Relaxed structures from a DFT study of NH3 adsorbed on hydroxylated rutile SnO2(110), with 4.7 terminal OH and 4.7 bridging OH per nm²

They can include metastable forms and reference structures, such as a clean host or a free molecule. Learned potentials proposed many of the starting structures, and made any amorphous part.

A slab (H27NO108Sn48), relaxed in r2SCAN+rVV10 with the first 90 atoms held:
184
Lattice="11.7086 0 0 4.0184 10.9974 0 0 0 32" pbc="T T F"
H 0.828 0.143 5.003
H 3.453 1.976 5.006
H 6.062 3.806 5
H 8.692 5.643 5.003
H 11.317 7.475 5.007
H 13.927 9.304 5.001
O 2.922 1.295 5.444
O 5.537 3.125 5.444
O 8.164 4.962 5.444
O 10.786 6.794 5.445
O 13.402 8.622 5.445
O 4.319 10.459 5.444
H 6.565 1.755 5.693
H 9.187 3.588 5.692
H 11.807 5.422 5.694
H 2.718 7.256 5.695
H 5.341 9.089 5.694
H 7.963 10.921 5.693
O 7.095 1.01 6.107
O 9.716 2.843 6.107
O 12.337 4.676 6.109
O 3.249 6.51 6.108
O 5.871 8.343 6.108
O 8.492 10.176 6.108
O 9.669 0.12 7.24
O 12.29 1.953 7.241
O 3.202 3.786 7.242
O 5.824 5.619 7.24
O 8.445 7.452 7.241
O 11.066 9.284 7.242
Sn 2.659 1.777 7.392
Sn 5.279 3.61 7.392
Sn 7.901 5.443 7.391
Sn 10.522 7.275 7.392
Sn 13.143 9.109 7.392
Sn 4.056 10.942 7.392
Sn 8.5 1.793 7.465
Sn 11.122 3.626 7.466
Sn 2.034 5.459 7.466
Sn 4.655 7.292 7.465
Sn 7.277 9.125 7.465
Sn 9.898 10.958 7.466
O 4.719 1.633 7.638
O 7.339 3.466 7.635
O 9.961 5.299 7.638
O 12.582 7.132 7.638
O 3.494 8.965 7.635
O 6.116 10.798 7.637
O 7.262 0.776 8.745
O 9.883 2.609 8.745
O 12.504 4.442 8.746
O 3.417 6.274 8.745
O 6.038 8.107 8.745
O 8.659 9.94 8.746
O 11.658 0.071 9.449
O 2.571 1.904 9.449
O 5.192 3.738 9.449
O 7.813 5.571 9.449
O 10.434 7.403 9.45
O 13.056 9.236 9.45
Sn 1.314 0.911 10.747
O 5.114 1.058 10.712
Sn 3.936 2.744 10.747
O 7.735 2.891 10.712
Sn 6.556 4.577 10.747
O 10.356 4.724 10.713
Sn 9.178 6.41 10.747
O 12.977 6.557 10.713
Sn 11.799 8.243 10.747
O 3.89 8.39 10.713
Sn 14.42 10.076 10.748
O 6.511 10.223 10.714
Sn 7.173 0.904 10.802
Sn 9.794 2.737 10.802
Sn 12.415 4.57 10.802
Sn 3.328 6.403 10.802
Sn 5.949 8.236 10.802
Sn 8.57 10.069 10.803
O 9.226 0.759 10.857
O 11.847 2.592 10.857
O 2.76 4.425 10.857
O 5.381 6.258 10.858
O 8.002 8.091 10.858
O 10.623 9.924 10.857
O 2.657 1.782 12.054
O 5.278 3.615 12.054
O 7.899 5.448 12.054
O 10.52 7.28 12.055
O 13.141 9.114 12.055
O 4.054 10.947 12.054
O 7.131 0.963 12.845
O 9.744 2.81 12.845
O 12.364 4.644 12.847
O 3.28 6.48 12.848
O 8.527 10.13 12.849
O 5.906 8.297 12.851
O 12.263 1.999 14.04
O 3.175 3.833 14.036
Sn 11.704 0.023 14.104
O 9.649 0.168 14.064
Sn 8.464 1.848 14.147
Sn 2.612 1.851 14.1
Sn 5.222 3.68 14.117
Sn 7.847 5.513 14.098
O 5.791 5.661 14.068
Sn 10.471 7.346 14.097
O 8.416 7.493 14.055
Sn 13.098 9.183 14.091
O 11.04 9.327 14.057
Sn 5.845 0.009 14.155
O 4.672 1.693 14.172
O 7.28 3.53 14.187
Sn 11.089 3.679 14.154
O 9.906 5.362 14.186
Sn 13.71 5.511 14.151
O 12.53 7.197 14.188
Sn 4.623 7.349 14.16
O 3.449 9.035 14.182
Sn 7.243 9.175 14.153
O 6.069 10.858 14.177
O 7.196 0.872 15.445
O 9.82 2.695 15.444
O 3.361 6.361 15.45
O 12.451 4.524 15.454
O 5.98 8.212 15.469
O 8.591 10.026 15.46
O 2.543 1.952 16.135
O 13.041 9.288 16.138
O 11.669 0.131 16.169
O 5.115 3.764 16.187
O 7.753 5.624 16.154
O 10.383 7.458 16.151
O 7.676 2.95 17.271
O 10.306 4.792 17.276
O 12.927 6.615 17.281
O 3.849 8.458 17.275
O 5.058 1.088 17.358
Sn 6.502 4.611 17.431
Sn 9.138 6.442 17.423
Sn 11.782 8.281 17.402
Sn 14.395 10.138 17.41
Sn 1.311 0.994 17.473
Sn 7.131 0.972 17.5
Sn 3.858 2.758 17.517
Sn 9.735 2.817 17.499
Sn 12.374 4.63 17.516
Sn 3.28 6.48 17.501
Sn 5.905 8.304 17.533
O 10.648 9.955 17.544
Sn 8.56 10.112 17.52
O 6.51 10.278 17.456
O 9.207 0.804 17.625
O 11.786 2.642 17.631
O 2.737 4.494 17.658
O 5.355 6.299 17.663
O 7.972 8.104 17.655
O 2.597 1.818 18.782
O 5.315 3.571 18.827
O 7.919 5.399 18.791
O 10.534 7.273 18.795
O 13.169 9.086 18.777
O 4.057 10.905 18.808
H 5.85 2.831 19.227
H 8.446 4.649 19.199
H 11.063 6.527 19.206
H 13.7 8.348 19.192
H 4.543 10.11 19.163
O 6.923 1.402 19.468
O 9.467 3.268 19.46
O 12.085 5.121 19.464
O 3.041 6.97 19.462
O 5.517 8.705 19.511
O 8.806 10.151 19.562
H 4.885 8.039 19.828
H 9.185 9.296 19.805
H 6.387 0.694 19.856
H 8.908 2.587 19.864
H 11.527 4.446 19.877
H 2.519 6.285 19.904
H 2.542 0.847 20.081
H 6.032 10.261 20.54
H 7.639 10.635 20.478
N 2.666 0.03 20.753
H 2.599 0.319 21.721

A slab (H27NO108Sn48), relaxed in r2SCAN+rVV10 with the first 90 atoms held:
184
Lattice="11.7086 0 0 4.0184 10.9974 0 0 0 32" pbc="T T F"
H 0.828 0.143 5.003
H 3.453 1.976 5.006
H 6.062 3.806 5
H 8.692 5.643 5.003
H 11.317 7.475 5.007
H 13.927 9.304 5.001
O 2.922 1.295 5.444
O 5.537 3.125 5.444
O 8.164 4.962 5.444
O 10.786 6.794 5.445
O 13.402 8.622 5.445
O 4.319 10.459 5.444
H 6.565 1.755 5.693
H 9.187 3.588 5.692
H 11.807 5.422 5.694
H 2.718 7.256 5.695
H 5.341 9.089 5.694
H 7.963 10.921 5.693
O 7.095 1.01 6.107
O 9.716 2.843 6.107
O 12.337 4.676 6.109
O 3.249 6.51 6.108
O 5.871 8.343 6.108
O 8.492 10.176 6.108
O 9.669 0.12 7.24
O 12.29 1.953 7.241
O 3.202 3.786 7.242
O 5.824 5.619 7.24
O 8.445 7.452 7.241
O 11.066 9.284 7.242
Sn 2.659 1.777 7.392
Sn 5.279 3.61 7.392
Sn 7.901 5.443 7.391
Sn 10.522 7.275 7.392
Sn 13.143 9.109 7.392
Sn 4.056 10.942 7.392
Sn 8.5 1.793 7.465
Sn 11.122 3.626 7.466
Sn 2.034 5.459 7.466
Sn 4.655 7.292 7.465
Sn 7.277 9.125 7.465
Sn 9.898 10.958 7.466
O 4.719 1.633 7.638
O 7.339 3.466 7.635
O 9.961 5.299 7.638
O 12.582 7.132 7.638
O 3.494 8.965 7.635
O 6.116 10.798 7.637
O 7.262 0.776 8.745
O 9.883 2.609 8.745
O 12.504 4.442 8.746
O 3.417 6.274 8.745
O 6.038 8.107 8.745
O 8.659 9.94 8.746
O 11.658 0.071 9.449
O 2.571 1.904 9.449
O 5.192 3.738 9.449
O 7.813 5.571 9.449
O 10.434 7.403 9.45
O 13.056 9.236 9.45
Sn 1.314 0.911 10.747
O 5.114 1.058 10.712
Sn 3.936 2.744 10.747
O 7.735 2.891 10.712
Sn 6.556 4.577 10.747
O 10.356 4.724 10.713
Sn 9.178 6.41 10.747
O 12.977 6.557 10.713
Sn 11.799 8.243 10.747
O 3.89 8.39 10.713
Sn 14.42 10.076 10.748
O 6.511 10.223 10.714
Sn 7.173 0.904 10.802
Sn 9.794 2.737 10.802
Sn 12.415 4.57 10.802
Sn 3.328 6.403 10.802
Sn 5.949 8.236 10.802
Sn 8.57 10.069 10.803
O 9.226 0.759 10.857
O 11.847 2.592 10.857
O 2.76 4.425 10.857
O 5.381 6.258 10.858
O 8.002 8.091 10.858
O 10.623 9.924 10.857
O 2.657 1.782 12.054
O 5.278 3.615 12.054
O 7.899 5.448 12.054
O 10.52 7.28 12.055
O 13.141 9.114 12.055
O 4.054 10.947 12.054
O 7.125 0.98 12.848
O 12.372 4.63 12.849
O 3.286 6.461 12.845
O 5.899 8.308 12.845
O 8.519 10.142 12.848
O 9.751 2.796 12.851
O 8.418 7.497 14.041
O 11.039 9.331 14.037
Sn 11.692 0.013 14.098
O 9.637 0.162 14.069
Sn 2.608 1.847 14.096
O 12.262 1.993 14.055
Sn 5.235 3.684 14.091
O 3.178 3.827 14.057
Sn 7.86 5.52 14.104
O 5.804 5.665 14.064
Sn 4.62 7.345 14.147
Sn 10.476 7.348 14.101
Sn 13.085 9.177 14.117
Sn 5.847 0.011 14.152
O 4.668 1.697 14.187
Sn 8.469 1.85 14.16
O 7.295 3.535 14.182
Sn 11.089 3.675 14.153
O 9.915 5.358 14.177
Sn 13.709 5.507 14.154
O 12.535 7.19 14.173
O 3.436 9.027 14.187
Sn 7.244 9.176 14.154
O 6.062 10.859 14.186
O 7.207 0.861 15.45
O 3.351 6.369 15.445
O 5.975 8.192 15.444
O 9.825 2.712 15.469
O 12.436 4.526 15.46
O 8.607 10.021 15.454
O 5.178 3.787 16.137
O 10.408 7.448 16.135
O 11.599 0.122 16.153
O 2.521 1.956 16.15
O 7.826 5.627 16.169
O 12.979 9.261 16.187
O 5.065 1.114 17.281
O 7.695 2.956 17.275
O 3.832 8.446 17.271
O 6.462 10.288 17.275
Sn 1.276 0.94 17.422
Sn 3.92 2.78 17.402
Sn 6.533 4.637 17.41
O 12.923 6.584 17.358
Sn 14.366 10.107 17.43
Sn 7.126 0.978 17.501
Sn 9.752 2.802 17.534
O 2.786 4.453 17.544
Sn 12.407 4.611 17.518
O 10.357 4.776 17.456
Sn 3.287 6.468 17.499
Sn 9.175 6.49 17.473
Sn 5.891 8.313 17.499
Sn 11.723 8.255 17.517
Sn 8.53 10.126 17.516
O 5.363 6.3 17.624
O 7.942 8.138 17.631
O 9.201 0.797 17.662
O 11.819 2.603 17.653
O 10.602 9.99 17.658
O 2.672 1.771 18.795
O 5.307 3.585 18.776
O 7.903 5.404 18.808
O 10.461 7.315 18.783
O 13.18 9.067 18.828
O 4.076 10.895 18.79
H 3.201 1.025 19.206
H 5.838 2.847 19.192
H 8.39 4.609 19.163
H 13.714 8.327 19.227
H 4.603 10.146 19.198
O 6.888 1.469 19.462
O 9.366 3.202 19.512
O 3.079 6.898 19.468
O 5.623 8.764 19.46
O 8.241 10.617 19.464
O 12.649 4.65 19.561
H 8.731 2.538 19.826
H 13.025 3.794 19.804
H 6.368 0.784 19.905
H 2.543 6.189 19.856
H 5.064 8.084 19.864
H 7.683 9.942 19.877
H 10.411 6.351 20.084
H 11.485 5.137 20.477
H 9.876 4.775 20.557
N 10.535 5.537 20.76
H 10.479 5.83 21.726

A slab (H27NO108Sn48), relaxed in r2SCAN+rVV10 with the first 90 atoms held:
184
Lattice="11.7086 0 0 4.0184 10.9974 0 0 0 32" pbc="T T F"
H 0.828 0.143 5.003
H 3.453 1.976 5.006
H 6.062 3.806 5
H 8.692 5.643 5.003
H 11.317 7.475 5.007
H 13.927 9.304 5.001
O 2.922 1.295 5.444
O 5.537 3.125 5.444
O 8.164 4.962 5.444
O 10.786 6.794 5.445
O 13.402 8.622 5.445
O 4.319 10.459 5.444
H 6.565 1.755 5.693
H 9.187 3.588 5.692
H 11.807 5.422 5.694
H 2.718 7.256 5.695
H 5.341 9.089 5.694
H 7.963 10.921 5.693
O 7.095 1.01 6.107
O 9.716 2.843 6.107
O 12.337 4.676 6.109
O 3.249 6.51 6.108
O 5.871 8.343 6.108
O 8.492 10.176 6.108
O 9.669 0.12 7.24
O 12.29 1.953 7.241
O 3.202 3.786 7.242
O 5.824 5.619 7.24
O 8.445 7.452 7.241
O 11.066 9.284 7.242
Sn 2.659 1.777 7.392
Sn 5.279 3.61 7.392
Sn 7.901 5.443 7.391
Sn 10.522 7.275 7.392
Sn 13.143 9.109 7.392
Sn 4.056 10.942 7.392
Sn 8.5 1.793 7.465
Sn 11.122 3.626 7.466
Sn 2.034 5.459 7.466
Sn 4.655 7.292 7.465
Sn 7.277 9.125 7.465
Sn 9.898 10.958 7.466
O 4.719 1.633 7.638
O 7.339 3.466 7.635
O 9.961 5.299 7.638
O 12.582 7.132 7.638
O 3.494 8.965 7.635
O 6.116 10.798 7.637
O 7.262 0.776 8.745
O 9.883 2.609 8.745
O 12.504 4.442 8.746
O 3.417 6.274 8.745
O 6.038 8.107 8.745
O 8.659 9.94 8.746
O 11.658 0.071 9.449
O 2.571 1.904 9.449
O 5.192 3.738 9.449
O 7.813 5.571 9.449
O 10.434 7.403 9.45
O 13.056 9.236 9.45
Sn 1.314 0.911 10.747
O 5.114 1.058 10.712
Sn 3.936 2.744 10.747
O 7.735 2.891 10.712
Sn 6.556 4.577 10.747
O 10.356 4.724 10.713
Sn 9.178 6.41 10.747
O 12.977 6.557 10.713
Sn 11.799 8.243 10.747
O 3.89 8.39 10.713
Sn 14.42 10.076 10.748
O 6.511 10.223 10.714
Sn 7.173 0.904 10.802
Sn 9.794 2.737 10.802
Sn 12.415 4.57 10.802
Sn 3.328 6.403 10.802
Sn 5.949 8.236 10.802
Sn 8.57 10.069 10.803
O 9.226 0.759 10.857
O 11.847 2.592 10.857
O 2.76 4.425 10.857
O 5.381 6.258 10.858
O 8.002 8.091 10.858
O 10.623 9.924 10.857
O 2.657 1.782 12.054
O 5.278 3.615 12.054
O 7.899 5.448 12.054
O 10.52 7.28 12.055
O 13.141 9.114 12.055
O 4.054 10.947 12.054
O 7.124 0.978 12.846
O 9.746 2.81 12.849
O 3.276 6.472 12.848
O 5.899 8.31 12.847
O 8.518 10.141 12.848
O 12.367 4.641 12.851
O 9.642 0.167 14.043
O 12.264 1.996 14.045
O 3.174 3.83 14.047
O 5.8 5.664 14.044
O 8.417 7.497 14.042
O 11.037 9.329 14.043
Sn 5.844 0.013 14.149
Sn 11.694 0.019 14.099
Sn 2.607 1.852 14.099
Sn 5.228 3.687 14.099
Sn 7.851 5.519 14.102
Sn 4.622 7.344 14.149
Sn 10.47 7.351 14.102
Sn 13.091 9.185 14.099
O 4.666 1.699 14.19
Sn 8.468 1.848 14.155
O 7.288 3.532 14.189
Sn 11.089 3.679 14.157
O 9.909 5.364 14.195
Sn 13.705 5.512 14.164
O 12.529 7.198 14.185
O 3.442 9.031 14.19
Sn 7.242 9.177 14.155
O 6.063 10.863 14.191
O 7.207 0.849 15.445
O 3.377 6.346 15.447
O 9.833 2.687 15.457
O 12.447 4.511 15.462
O 5.988 8.181 15.451
O 8.607 10.018 15.453
O 11.604 0.15 16.156
O 2.52 1.974 16.158
O 5.143 3.809 16.154
O 7.769 5.647 16.162
O 10.374 7.477 16.159
O 12.999 9.32 16.15
O 7.676 2.952 17.247
O 12.932 6.632 17.192
O 5.061 1.121 17.277
O 10.305 4.78 17.311
O 3.844 8.458 17.261
O 6.459 10.286 17.267
Sn 1.278 0.962 17.43
Sn 3.901 2.796 17.434
Sn 6.522 4.628 17.43
Sn 11.769 8.289 17.431
Sn 14.384 10.124 17.432
Sn 7.123 0.974 17.495
Sn 9.741 2.806 17.517
Sn 12.37 4.659 17.528
Sn 3.274 6.48 17.501
Sn 9.149 6.459 17.452
Sn 5.899 8.308 17.507
Sn 8.521 10.139 17.509
O 9.196 0.795 17.642
O 2.743 4.465 17.639
O 11.82 2.639 17.695
O 5.353 6.302 17.667
O 7.976 8.132 17.671
O 10.596 9.966 17.663
O 2.683 1.738 18.805
O 5.306 3.578 18.794
O 7.923 5.403 18.802
O 10.565 7.236 18.796
O 13.176 9.07 18.788
O 4.083 10.913 18.798
H 3.222 0.982 19.196
H 5.836 2.835 19.205
H 8.439 4.653 19.219
H 11.11 6.496 19.218
H 13.713 8.313 19.187
H 4.613 10.162 19.203
O 12.226 5.259 19.436
O 2.959 6.945 19.442
O 6.892 1.467 19.452
O 9.369 3.167 19.475
O 5.639 8.796 19.458
O 8.246 10.621 19.459
H 8.691 2.53 19.761
H 2.305 6.306 19.78
H 6.399 0.777 19.917
H 5.126 8.11 19.908
H 7.707 9.939 19.885
H 12.134 4.492 20.081
H 0.953 2.352 20.617
H 11.068 2.763 20.648
N 11.998 3.037 20.959
H 12.019 3.013 21.971
